Relaxed structures from a DFT study of Ge on Al's site next to interstitial N in AlN (P63mc)

They can include metastable forms and reference structures, such as a clean host or a free molecule. Learned potentials proposed many of the starting structures, and made any amorphous part.

A periodic cell (Al149GeN151, charge +1, net moment 1 μB), relaxed in HSE06:
301
Lattice="15.5237 0 0 -7.7618 13.4439 0 0 0 14.9044" pbc="T T T"
Al 3.205 1.819 0.006
Al 6.217 1.796 0
Al 9.25 1.792 0.006
Al -1.569 4.487 0.01
Al 7.764 4.489 0.002
Al 10.853 4.499 0.005
Al 1.624 4.556 0.006
Al 3.111 7.177 0
Al 6.216 7.17 0.002
Al 9.316 7.172 -0.001
Al 4.624 9.805 0.006
Al 7.769 9.84 0.005
Al -1.557 9.857 -0.001
Al -6.214 12.532 0.01
Al 3.084 12.537 0.008
N 13.607 0.687 0.096
Al 12.163 1.844 0.145
Al 6.125 12.302 0.145
N 0.042 1.818 1.825
N 3.112 1.797 1.893
N 6.2 1.796 1.896
N 9.279 1.792 1.904
N -1.557 4.471 1.898
N 1.559 4.487 1.893
N 4.66 4.484 1.894
N 7.759 4.484 1.898
N 10.854 4.496 1.9
N -3.106 7.169 1.896
N -0.002 7.165 1.894
N 3.102 7.162 1.896
N 6.21 7.168 1.898
N 9.314 7.171 1.895
N 4.638 9.83 1.904
N 7.768 9.842 1.9
N -4.66 9.86 1.896
N -1.558 9.857 1.896
N 1.545 9.852 1.898
N -3.111 12.55 1.894
N -0.011 12.546 1.898
N 3.096 12.544 1.911
N -6.221 12.55 1.898
N 12.295 1.843 2.006
N 6.19 12.417 2.006
Al 13.911 0.863 2.282
Al 1.582 0.883 2.501
Al 4.663 0.893 2.492
Al 7.741 0.892 2.494
Al 10.8 0.881 2.545
Al 0.002 3.62 2.501
Al 3.115 3.592 2.49
Al 6.211 3.587 2.487
Al 9.306 3.586 2.491
Al 12.392 3.617 2.532
Al -1.556 6.279 2.485
Al 1.551 6.283 2.492
Al 4.659 6.276 2.487
Al 7.762 6.275 2.487
Al 10.86 6.282 2.49
Al 3.089 8.948 2.494
Al -3.107 8.962 2.485
Al -0.008 8.961 2.485
Al 6.206 8.956 2.491
Al 9.318 8.954 2.49
Al -4.655 11.648 2.485
Al -1.559 11.647 2.485
Al 1.536 11.643 2.488
Al 4.61 11.603 2.545
Al 7.775 11.613 2.532
N 13.976 0.9 4.285
N 1.548 0.9 4.376
N 4.653 0.896 4.383
N 7.752 0.894 4.389
N 10.842 0.883 4.422
N 0 3.581 4.376
N 3.106 3.587 4.379
N 6.209 3.586 4.382
N 9.312 3.585 4.387
N 12.415 3.603 4.411
N -1.553 6.274 4.379
N 1.549 6.272 4.383
N 4.656 6.275 4.382
N 7.762 6.275 4.383
N 10.864 6.276 4.386
N -3.108 8.962 4.382
N -0.005 8.96 4.381
N 3.097 8.957 4.389
N 6.207 8.963 4.387
N 9.314 8.961 4.386
N -1.558 11.65 4.381
N 1.54 11.645 4.384
N 4.632 11.638 4.422
N 7.775 11.641 4.411
N -4.658 11.652 4.379
Al 12.427 1.784 4.93
Al 6.205 12.56 4.93
Al -0.023 1.78 4.951
Al 3.106 1.797 4.968
Al 6.206 1.795 4.973
Al 9.299 1.796 4.987
Al -1.554 4.488 4.976
Al 1.556 4.482 4.968
Al 4.661 4.485 4.969
Al 7.761 4.484 4.971
Al 10.858 4.488 4.983
Al -3.107 7.171 4.971
Al -0.003 7.172 4.97
Al 3.104 7.167 4.973
Al 6.21 7.17 4.971
Al 9.313 7.171 4.975
Al 4.652 9.846 4.987
Al 7.762 9.849 4.983
Al -4.659 9.858 4.971
Al -1.556 9.858 4.969
Al 1.545 9.855 4.973
Al -6.205 12.544 4.976
Al -3.106 12.546 4.97
Al -0.008 12.545 4.973
Al 3.084 12.537 4.995
N 12.425 1.789 6.849
N 6.209 12.557 6.849
N -0.002 1.792 6.858
N 3.109 1.797 6.859
N 6.21 1.795 6.867
N 9.308 1.798 6.877
N -1.549 4.487 6.865
N 1.557 4.485 6.859
N 4.661 4.485 6.863
N 7.763 4.484 6.867
N 10.863 4.485 6.875
N -3.105 7.171 6.868
N -0.001 7.171 6.866
N 3.106 7.171 6.867
N 6.212 7.171 6.867
N 9.315 7.172 6.871
N -4.658 9.86 6.868
N -1.554 9.859 6.866
N 1.549 9.858 6.869
N 4.658 9.853 6.877
N 7.762 9.856 6.875
N -6.204 12.549 6.865
N -3.105 12.548 6.866
N -0.003 12.547 6.869
N 3.096 12.544 6.882
Al 1.561 0.896 7.434
Al 4.661 0.896 7.447
Al 10.866 0.897 7.44
Al 13.968 0.896 7.446
Al 0.003 3.594 7.434
Al 3.111 3.59 7.443
Al 12.419 3.584 7.436
Al 1.553 6.279 7.447
Al 4.657 11.652 7.44
Al 7.76 11.654 7.436
Al 7.76 0.895 7.455
Al 6.213 3.588 7.451
Al 9.312 3.589 7.459
Al -1.553 6.278 7.454
Al 4.66 6.277 7.451
Al 7.763 6.276 7.455
Al 10.867 6.276 7.458
Al -3.105 8.963 7.453
Al -0.002 8.964 7.453
Al 3.102 8.963 7.455
Al 6.211 8.96 7.459
Al 9.315 8.963 7.458
Al 1.546 11.649 7.46
Al -4.654 11.651 7.454
Al -1.553 11.65 7.453
N 1.576 0.895 9.329
N 4.668 0.896 9.343
N 10.866 0.897 9.341
N 0.01 3.608 9.329
N 3.115 3.592 9.34
N 6.216 3.589 9.348
N 12.422 3.589 9.34
N 1.557 6.285 9.343
N 4.663 6.279 9.348
N 4.657 11.652 9.341
N 7.765 11.654 9.34
N 7.764 0.895 9.35
N 13.981 0.903 9.365
N 9.318 3.589 9.355
N -1.552 6.277 9.352
N 7.765 6.277 9.352
N 10.869 6.276 9.356
N -3.105 8.964 9.351
N -0.001 8.964 9.35
N 3.104 8.967 9.35
N 6.213 8.965 9.355
N 9.316 8.965 9.356
N -4.655 11.652 9.352
N -1.552 11.651 9.35
N 1.55 11.651 9.355
Al 0.039 1.816 9.867
Al 3.126 1.801 9.914
Al 6.218 1.797 9.929
Al 9.314 1.794 9.93
Al 12.405 1.802 9.911
Al -1.553 4.486 9.922
Al 1.569 4.497 9.914
Al 4.668 4.489 9.929
Al 7.767 4.485 9.936
Al 10.87 4.483 9.936
Al -3.104 7.174 9.936
Al 0.002 7.174 9.931
Al 3.111 7.177 9.929
Al 6.215 7.174 9.936
Al 9.316 7.172 9.937
Al -4.655 9.859 9.936
Al -1.553 9.86 9.935
Al 1.551 9.86 9.936
Al 4.658 9.859 9.93
Al 7.764 9.862 9.936
Al -6.207 12.547 9.922
Al -3.101 12.549 9.931
Al -0.001 12.547 9.936
Al 3.104 12.548 9.93
Al 6.209 12.532 9.911
N 0.076 1.838 11.749
N 3.138 1.807 11.815
N 6.22 1.8 11.825
N 9.315 1.795 11.827
N 12.418 1.79 11.82
N -1.549 4.476 11.835
N 1.58 4.504 11.815
N 4.673 4.492 11.829
N 7.771 4.486 11.835
N 10.877 4.477 11.84
N -3.102 7.171 11.835
N 0.001 7.17 11.831
N 3.115 7.178 11.825
N 6.217 7.177 11.835
N 9.318 7.173 11.835
N -4.656 9.863 11.835
N -1.554 9.859 11.832
N 1.55 9.859 11.834
N 4.659 9.86 11.827
N 7.763 9.872 11.84
N -0.002 12.547 11.834
N 3.104 12.548 11.834
N 6.206 12.55 11.82
N -6.213 12.555 11.835
N -3.105 12.55 11.831
Al 14.028 0.93 12.179
Al 1.595 0.909 12.349
Al 0.031 3.617 12.349
Al 4.68 0.898 12.405
Al 7.764 0.896 12.411
Al 10.857 0.893 12.416
Al 3.127 3.599 12.402
Al 6.221 3.589 12.414
Al 9.317 3.584 12.418
Al 12.422 3.574 12.425
Al -1.551 6.277 12.413
Al 1.564 6.294 12.405
Al 4.666 6.283 12.414
Al 7.767 6.278 12.419
Al 10.869 6.275 12.415
Al -3.104 8.964 12.417
Al -0.003 8.965 12.417
Al 3.104 8.966 12.411
Al 6.21 8.967 12.418
Al 9.315 8.966 12.415
Al -1.553 11.65 12.417
Al 4.649 11.646 12.416
Al -4.655 11.652 12.413
Al 1.548 11.65 12.42
Al 7.752 11.661 12.425
N 14.392 1.14 14.016
N 1.662 0.917 14.29
N 4.685 0.891 14.305
N 7.736 0.887 14.309
N 10.772 0.887 14.311
N 3.125 3.598 14.311
N 6.217 3.587 14.315
N 9.313 3.585 14.322
N 12.415 3.558 14.336
N 0.072 3.671 14.29
N -1.552 6.262 14.315
N 1.561 6.303 14.305
N 4.662 6.281 14.315
N 7.766 6.277 14.318
N 10.869 6.276 14.314
N 3.083 8.947 14.309
N -3.108 8.962 14.316
N -0.011 8.96 14.315
N 6.207 8.963 14.322
N 9.317 8.965 14.314
N -1.561 11.645 14.315
N 1.537 11.643 14.32
N 4.601 11.576 14.311
N -4.668 11.659 14.315
N 7.735 11.663 14.336
Ge 0.261 1.945 14.891
Al 4.682 4.497 14.902
Al -3.106 7.173 14.903
Al -0.002 7.175 14.901
Al -4.657 9.858 14.903
Al 1.541 9.853 14.903
Al -3.103 12.545 14.901
Al -0.012 12.542 14.903

A periodic cell (Al149GeN151), relaxed in HSE06:
301
Lattice="15.5237 0 0 -7.7618 13.4439 0 0 0 14.9044" pbc="T T T"
Al -0.002 1.791 -0.001
Al 9.313 1.792 0.003
Al 12.417 1.792 0.002
Al -1.555 4.48 -0.001
Al 10.866 4.479 0.004
Al -3.102 7.172 -0.001
Al -4.65 9.863 0.004
Al -1.549 9.86 -0.001
Al -6.207 12.549 -0.001
Al 0.001 12.548 0
Al 3.103 12.547 0.003
Al 6.207 12.548 0.004
Al -3.102 12.55 -0.001
N 4.641 4.431 1.815
N 3.053 7.182 1.815
N -0.005 1.788 1.896
N 3.098 1.779 1.883
N 6.209 1.793 1.894
N 9.312 1.796 1.901
N 12.415 1.791 1.899
N -1.559 4.479 1.896
N 1.548 4.479 1.889
N 7.754 4.489 1.9
N 10.861 4.481 1.901
N -3.107 7.174 1.894
N -0.015 7.171 1.884
N 6.188 7.158 1.91
N 9.314 7.175 1.898
N 4.66 9.848 1.9
N -4.651 9.863 1.901
N -1.55 9.862 1.896
N 1.553 9.859 1.894
N 7.766 9.857 1.898
N -6.207 12.544 1.894
N -3.101 12.548 1.896
N 0.003 12.549 1.898
N 3.106 12.545 1.901
N 6.206 12.543 1.901
Al 4.589 6.234 2.321
Al 1.549 0.893 2.48
Al 4.653 0.899 2.479
Al 7.759 0.898 2.482
Al 10.864 0.895 2.485
Al 13.967 0.895 2.485
Al -0.004 3.583 2.482
Al 3.095 3.569 2.485
Al 6.189 3.59 2.468
Al 9.307 3.588 2.485
Al 12.416 3.583 2.485
Al -1.557 6.273 2.48
Al 1.534 6.274 2.485
Al 7.761 6.281 2.457
Al 10.872 6.274 2.476
Al 3.099 8.943 2.468
Al -3.098 8.964 2.483
Al 0 8.958 2.479
Al 6.215 8.959 2.457
Al 9.324 8.969 2.482
Al 1.552 11.648 2.482
Al 4.656 11.644 2.486
Al -4.652 11.656 2.483
Al -1.549 11.653 2.482
Al 7.765 11.657 2.476
N 4.194 6.006 4.093
N 1.536 0.88 4.376
N 4.657 0.895 4.38
N 7.759 0.902 4.38
N 10.862 0.894 4.383
N 13.961 0.89 4.382
N 3.053 3.504 4.38
N -0.021 3.573 4.378
N 6.195 3.607 4.37
N 9.299 3.601 4.387
N 12.408 3.579 4.382
N -1.575 6.268 4.376
N 1.457 6.27 4.38
N 7.846 6.314 4.383
N 10.893 6.27 4.374
N 3.117 8.94 4.37
N -3.095 8.966 4.383
N -0.002 8.964 4.38
N 6.287 9.016 4.383
N 9.339 8.977 4.39
N 1.556 11.646 4.38
N 4.663 11.631 4.387
N -4.65 11.658 4.383
N -1.547 11.655 4.38
N 7.771 11.676 4.374
Al -0.007 1.787 4.965
Al 3.085 1.758 4.976
Al 6.204 1.801 4.963
Al 9.31 1.797 4.966
Al 12.414 1.79 4.969
Al 4.602 4.424 4.983
Al -1.561 4.478 4.965
Al 1.537 4.472 4.958
Al 7.742 4.486 4.985
Al 10.866 4.48 4.971
Al -3.093 7.174 4.971
Al -0.04 7.17 4.977
Al 3.028 7.151 4.984
Al 9.41 7.195 4.987
Al 4.651 9.84 4.985
Al -4.629 9.875 4.975
Al -1.543 9.866 4.969
Al 1.557 9.85 4.963
Al 7.832 9.93 4.987
Al 3.106 12.542 4.966
Al 6.208 12.548 4.971
Al -6.201 12.556 4.971
Al -3.094 12.552 4.969
Al 0.005 12.55 4.966
Ge 6.489 7.332 5.134
N 4.982 6.464 5.226
N -0.007 1.785 6.865
N 3.093 1.769 6.874
N 6.216 1.792 6.861
N 9.315 1.796 6.864
N 12.415 1.79 6.867
N 4.626 4.402 6.891
N -1.563 4.48 6.865
N 1.536 4.472 6.864
N 7.759 4.502 6.877
N 10.865 4.485 6.87
N -3.097 7.176 6.868
N -0.026 7.172 6.874
N 3.019 7.183 6.892
N 9.365 7.181 6.877
N 4.673 9.847 6.877
N -4.642 9.868 6.872
N -1.546 9.865 6.866
N 1.555 9.865 6.861
N 7.797 9.898 6.877
N 3.108 12.546 6.864
N 6.212 12.545 6.87
N -6.201 12.552 6.868
N -3.097 12.55 6.866
N 0.005 12.551 6.863
N 6.404 7.283 7.007
Al 4.679 6.287 7.227
Al 7.763 0.897 7.45
Al -0.011 3.579 7.447
Al 1.553 11.652 7.45
Al 1.546 0.894 7.459
Al 4.659 0.9 7.45
Al 10.865 0.895 7.452
Al 13.966 0.896 7.455
Al 3.079 3.563 7.464
Al 6.198 3.582 7.461
Al 9.314 3.584 7.455
Al 12.416 3.581 7.455
Al -1.557 6.27 7.459
Al 1.521 6.263 7.464
Al 7.858 6.267 7.535
Al 10.897 6.273 7.469
Al -3.092 8.967 7.457
Al 0.004 8.963 7.45
Al 3.096 8.955 7.461
Al 6.251 9.05 7.535
Al 9.336 8.976 7.471
Al -4.647 11.66 7.457
Al -1.546 11.655 7.452
Al 4.656 11.653 7.455
Al 7.776 11.679 7.469
N 4.66 0.897 9.348
N 7.764 0.897 9.348
N 10.865 0.896 9.35
N -0.011 3.579 9.346
N 4.679 6.287 9.257
N 0.002 8.965 9.348
N -1.549 11.654 9.35
N 1.554 11.653 9.348
N 1.548 0.895 9.355
N 13.968 0.895 9.352
N 3.093 3.58 9.358
N 6.22 3.585 9.355
N 9.318 3.584 9.352
N 12.415 3.583 9.352
N -1.555 6.271 9.355
N 1.542 6.266 9.359
N 7.795 6.269 9.401
N 10.876 6.275 9.363
N -3.099 8.964 9.355
N 3.11 8.972 9.355
N 6.222 8.994 9.401
N 9.322 8.967 9.366
N -4.653 11.655 9.355
N 4.658 11.656 9.352
N 7.767 11.659 9.363
Al -0.004 1.792 9.938
Al 3.105 1.791 9.934
Al 6.21 1.793 9.934
Al 9.315 1.791 9.937
Al 12.417 1.791 9.938
Al -1.555 4.479 9.938
Al 1.542 4.476 9.931
Al 4.656 4.505 9.885
Al 10.868 4.48 9.944
Al -3.097 7.173 9.946
Al -0.001 7.171 9.934
Al 3.125 7.158 9.885
Al 6.206 7.169 9.912
Al -4.646 9.865 9.944
Al -1.546 9.862 9.937
Al 1.553 9.86 9.934
Al 0.003 12.55 9.936
Al 3.104 12.549 9.937
Al -6.203 12.553 9.946
Al -3.099 12.552 9.937
Al 6.209 12.55 9.944
Al 7.768 4.473 9.953
Al 9.335 7.178 9.969
Al 4.653 9.869 9.953
Al 7.779 9.873 9.969
N -0.004 1.79 11.835
N 3.105 1.785 11.828
N 6.211 1.789 11.829
N 9.315 1.793 11.836
N 12.417 1.792 11.836
N -1.556 4.48 11.835
N 1.542 4.475 11.822
N 4.657 4.487 11.805
N 7.767 4.48 11.843
N 10.866 4.481 11.841
N -3.104 7.173 11.841
N -0.006 7.174 11.828
N 3.109 7.167 11.805
N 6.21 7.171 11.824
N -4.652 9.862 11.84
N -1.551 9.862 11.834
N 1.55 9.862 11.829
N 4.658 9.865 11.843
N -6.207 12.547 11.841
N -3.102 12.548 11.834
N 0.002 12.549 11.834
N 3.105 12.548 11.836
N 6.209 12.547 11.841
N 9.323 7.176 11.857
N 7.771 9.864 11.857
Al 1.552 0.898 12.419
Al 4.658 0.897 12.416
Al 7.762 0.897 12.42
Al 10.865 0.896 12.423
Al 13.97 0.897 12.424
Al -0.003 3.583 12.42
Al 3.1 3.584 12.388
Al 6.207 3.584 12.398
Al 9.315 3.583 12.427
Al 12.418 3.584 12.424
Al -1.551 6.273 12.419
Al 1.549 6.271 12.388
Al 4.656 6.273 12.399
Al 7.761 6.276 12.416
Al 10.872 6.272 12.43
Al -3.1 8.965 12.424
Al 0.001 8.963 12.416
Al 3.103 8.961 12.398
Al 6.21 8.961 12.416
Al 9.324 8.968 12.435
Al -4.652 11.655 12.424
Al -1.55 11.653 12.42
Al 1.553 11.651 12.42
Al 4.656 11.654 12.427
Al 7.763 11.658 12.43
N 1.547 0.894 14.315
N 4.657 0.896 14.313
N 7.763 0.896 14.318
N 10.864 0.895 14.321
N 13.968 0.895 14.321
N -0.006 3.582 14.317
N 3.09 3.575 14.282
N 6.215 3.579 14.293
N 9.313 3.585 14.325
N 12.415 3.583 14.321
N -1.557 6.271 14.315
N 1.536 6.266 14.282
N 4.651 6.27 14.306
N 7.76 6.276 14.321
N 10.867 6.272 14.326
N -3.102 8.965 14.32
N 0 8.963 14.313
N 3.102 8.971 14.293
N 6.211 8.96 14.321
N 9.32 8.966 14.328
N -4.654 11.653 14.32
N -1.551 11.653 14.318
N 1.552 11.652 14.318
N 4.656 11.651 14.325
N 7.761 11.653 14.326
Al 4.647 4.454 14.85
Al 3.076 7.175 14.85
Al 3.101 1.792 14.893
Al 6.208 1.792 14.898
Al 1.55 4.48 14.891
Al 7.756 4.479 14.896
Al -0.003 7.167 14.893
Al 6.203 7.167 14.891
Al 9.317 7.172 14.901
Al 1.552 9.858 14.898
Al 4.652 9.855 14.896
Al 7.765 9.86 14.901

A periodic cell (Al149GeN151, charge -2), relaxed in HSE06:
301
Lattice="15.5237 0 0 -7.7618 13.4439 0 0 0 14.9044" pbc="T T T"
Al 0 1.794 -0.001
Al 6.207 1.795 0.009
Al 9.317 1.797 0.02
Al 12.422 1.794 0.009
Al 4.652 4.48 0.006
Al 7.753 4.476 0.012
Al 0.014 7.159 0.005
Al 3.105 7.168 0.009
Al 6.2 7.167 0.013
Al 1.575 9.865 0.03
Al 4.662 9.86 0.02
Al -3.109 12.567 0.005
Al 0.016 12.566 0.03
Al 3.111 12.552 0.013
Al 6.212 12.551 0.009
N -3.1 7.164 1.85
N -4.661 9.868 1.85
N 0 1.793 1.898
N 3.104 1.797 1.899
N 6.212 1.797 1.908
N 9.318 1.795 1.917
N 12.421 1.791 1.908
N -1.549 4.461 1.883
N 1.555 4.48 1.899
N 4.657 4.482 1.906
N 7.76 4.476 1.909
N 10.866 4.464 1.882
N 0.022 7.168 1.893
N 3.109 7.172 1.908
N 6.203 7.172 1.909
N 9.296 7.161 1.865
N -1.533 9.871 1.855
N 1.573 9.87 1.922
N 4.66 9.863 1.917
N 7.746 9.869 1.882
N -6.226 12.562 1.883
N -3.097 12.569 1.893
N 0.019 12.561 1.922
N 3.112 12.553 1.912
N 6.208 12.552 1.908
Al -1.54 6.264 2.417
Al 10.856 6.27 2.419
Al -3.095 8.969 2.385
Al 9.305 8.957 2.42
Al -4.66 11.669 2.417
Al 1.551 0.899 2.484
Al 4.658 0.904 2.489
Al 7.766 0.906 2.503
Al 10.871 0.9 2.499
Al 13.973 0.898 2.493
Al 0.001 3.583 2.484
Al 3.105 3.586 2.49
Al 6.211 3.588 2.497
Al 9.32 3.592 2.499
Al 12.415 3.588 2.486
Al 1.559 6.272 2.489
Al 4.66 6.275 2.497
Al 7.761 6.274 2.485
Al 0.004 8.967 2.453
Al 3.114 8.963 2.503
Al 6.218 8.966 2.499
Al 7.762 11.648 2.486
Al -1.548 11.654 2.453
Al 1.563 11.659 2.503
Al 4.662 11.655 2.499
N -1.51 6.25 4.296
N 10.85 6.269 4.303
N -3.096 8.969 4.289
N 9.301 8.952 4.303
N -4.657 11.701 4.296
N 1.552 0.905 4.381
N 4.661 0.907 4.385
N 7.766 0.903 4.399
N 10.87 0.9 4.394
N 13.972 0.898 4.392
N 0.007 3.582 4.38
N 3.107 3.587 4.388
N 6.211 3.588 4.392
N 9.322 3.594 4.396
N 12.415 3.594 4.384
N 1.563 6.274 4.385
N 4.659 6.275 4.392
N 7.757 6.272 4.375
N 0.005 8.967 4.364
N 3.112 8.964 4.399
N 6.22 8.966 4.396
N 7.767 11.644 4.385
N -1.547 11.655 4.364
N 1.559 11.656 4.397
N 4.661 11.654 4.395
Al -3.09 7.135 4.782
Al -4.681 9.891 4.782
Al 0 7.17 4.945
Al -1.556 9.858 4.898
Al -3.106 12.549 4.945
Al 0.002 1.794 4.975
Al 3.105 1.794 4.973
Al 6.211 1.798 4.98
Al 9.321 1.806 4.983
Al 12.42 1.805 4.98
Al -1.549 4.485 4.953
Al 1.553 4.483 4.973
Al 4.66 4.484 4.979
Al 7.767 4.49 4.981
Al 10.869 4.521 5.002
Al 3.109 7.17 4.981
Al 6.219 7.172 4.981
Al 9.322 7.175 4.957
Al 7.796 9.843 5.002
Al 1.553 9.86 4.971
Al 4.672 9.86 4.984
Al -6.205 12.55 4.953
Al 0 12.549 4.971
Al 6.22 12.544 4.98
Al 3.112 12.552 4.984
N -3.017 7.107 6.614
N -4.669 9.968 6.614
N 0.012 7.18 6.848
N 9.288 7.156 6.829
N -1.593 9.836 6.85
N -3.091 12.554 6.848
N 0.002 1.795 6.871
N 3.105 1.792 6.87
N 6.208 1.792 6.875
N 9.32 1.804 6.876
N 12.42 1.805 6.875
N -1.545 4.479 6.852
N 1.552 4.484 6.87
N 4.654 4.48 6.875
N 7.757 4.478 6.875
N 10.876 4.551 6.894
N 3.103 7.171 6.875
N 6.203 7.169 6.875
N 7.826 9.834 6.894
N 1.54 9.862 6.87
N 4.669 9.86 6.876
N -0.005 12.537 6.87
N 6.22 12.544 6.875
N -6.208 12.556 6.852
N 3.108 12.551 6.879
Ge -3.209 8.903 7.176
Al -1.545 6.277 7.416
Al -4.652 11.658 7.416
Al 1.551 0.89 7.456
Al 4.658 0.891 7.46
Al 7.766 0.901 7.456
Al 10.87 0.906 7.463
Al 13.972 0.897 7.456
Al -0.007 3.588 7.456
Al 3.101 3.584 7.459
Al 6.212 3.586 7.463
Al 9.336 3.622 7.466
Al 12.401 3.619 7.46
Al 1.547 6.279 7.46
Al 4.658 6.277 7.464
Al 7.772 6.281 7.458
Al -0.004 8.955 7.479
Al 3.11 8.966 7.456
Al 6.252 8.965 7.466
Al 7.781 11.621 7.46
Al -1.562 11.653 7.478
Al 1.554 11.654 7.465
Al 4.667 11.651 7.463
Al 10.897 6.471 7.59
Al 9.5 8.892 7.59
N -4.236 8.31 8.473
N 7.759 0.897 9.349
N -1.613 6.319 9.307
N 3.103 8.961 9.35
N -4.65 11.577 9.307
N 1.551 0.877 9.352
N 4.648 0.865 9.357
N 10.868 0.895 9.361
N 13.971 0.897 9.351
N 9.286 3.547 9.361
N -0.019 3.595 9.352
N 3.09 3.578 9.355
N 6.189 3.568 9.359
N 12.413 3.571 9.36
N 7.716 6.249 9.359
N 1.52 6.283 9.358
N 4.631 6.266 9.36
N 0.032 8.989 9.364
N 6.161 8.959 9.361
N -1.514 11.668 9.364
N 1.563 11.658 9.364
N 4.656 11.655 9.361
N 7.746 11.655 9.36
N 10.773 6.142 9.481
N 9.153 8.949 9.481
Al -0.001 1.793 9.934
Al 3.099 1.776 9.935
Al 6.198 1.775 9.941
Al 9.307 1.781 9.945
Al 12.425 1.792 9.942
Al -1.587 4.523 9.927
Al 1.535 4.486 9.935
Al 4.644 4.475 9.941
Al 7.75 4.467 9.942
Al -0.059 7.195 9.943
Al 3.083 7.17 9.941
Al 6.19 7.169 9.942
Al -3.226 7.296 9.908
Al -4.609 9.692 9.908
Al 4.642 9.859 9.945
Al -6.192 12.498 9.927
Al -3.114 12.486 9.943
Al 6.212 12.554 9.942
Al 10.839 4.416 9.987
Al 9.268 7.144 9.988
Al 1.578 9.863 9.955
Al 7.691 9.869 9.987
Al 0.016 12.569 9.954
Al 3.112 12.553 9.952
Al -1.406 9.944 10.146
N -2.904 9.079 10.277
N -0.001 1.793 11.832
N 3.102 1.793 11.833
N 6.205 1.788 11.842
N 9.315 1.788 11.845
N 12.423 1.786 11.842
N -1.548 4.474 11.829
N 1.55 4.48 11.833
N 4.647 4.477 11.84
N 7.746 4.466 11.845
N -0.006 7.18 11.846
N 3.098 7.17 11.841
N 6.187 7.166 11.845
N 1.606 9.865 11.849
N 4.653 9.863 11.845
N -3.1 12.54 11.846
N -6.214 12.557 11.829
N 0.031 12.592 11.85
N 3.111 12.552 11.85
N 6.205 12.555 11.842
N 10.848 4.424 11.882
N -3.131 7.074 11.91
N 9.274 7.148 11.888
N -4.754 9.886 11.91
N 7.703 9.873 11.882
N -1.342 9.981 12.056
Al -3.055 8.992 12.171
Al 1.549 0.893 12.411
Al 4.649 0.889 12.417
Al 7.769 0.916 12.438
Al 10.869 0.9 12.43
Al 13.972 0.898 12.424
Al -0.005 3.585 12.411
Al 3.097 3.582 12.42
Al 6.197 3.579 12.426
Al 9.298 3.571 12.441
Al 12.422 3.582 12.425
Al 10.849 6.246 12.42
Al -1.574 6.272 12.426
Al 1.541 6.272 12.417
Al 4.645 6.268 12.426
Al 7.736 6.26 12.435
Al 3.124 8.96 12.438
Al 6.189 8.957 12.441
Al 9.28 8.963 12.42
Al -4.671 11.635 12.426
Al 1.557 11.655 12.435
Al 4.661 11.653 12.43
Al 7.76 11.657 12.425
Al 0.08 8.963 12.495
Al -1.513 11.722 12.495
N 1.55 0.904 14.313
N 4.654 0.912 14.318
N 7.766 0.91 14.337
N 10.867 0.899 14.332
N 13.971 0.897 14.325
N 0.005 3.58 14.313
N 3.102 3.585 14.32
N 6.2 3.582 14.327
N 9.299 3.576 14.336
N 12.424 3.576 14.322
N -1.53 6.261 14.331
N 1.563 6.265 14.317
N 4.649 6.269 14.327
N 7.733 6.258 14.33
N 10.845 6.256 14.332
N -3.087 8.974 14.261
N 3.118 8.961 14.337
N 6.194 8.956 14.335
N 9.287 8.955 14.332
N -4.658 11.679 14.332
N 1.559 11.656 14.338
N 4.659 11.652 14.332
N 7.756 11.662 14.322
N 0.055 8.946 14.376
N -1.541 11.709 14.376
Al -3.108 7.188 14.82
Al -4.644 9.849 14.82
Al -1.545 9.864 14.824
Al 3.101 1.795 14.902
Al -1.55 4.474 14.895
Al 1.551 4.478 14.902
Al 10.864 4.474 14.893
Al 9.298 7.162 14.878
Al 7.753 9.861 14.893
Al -6.215 12.554 14.896
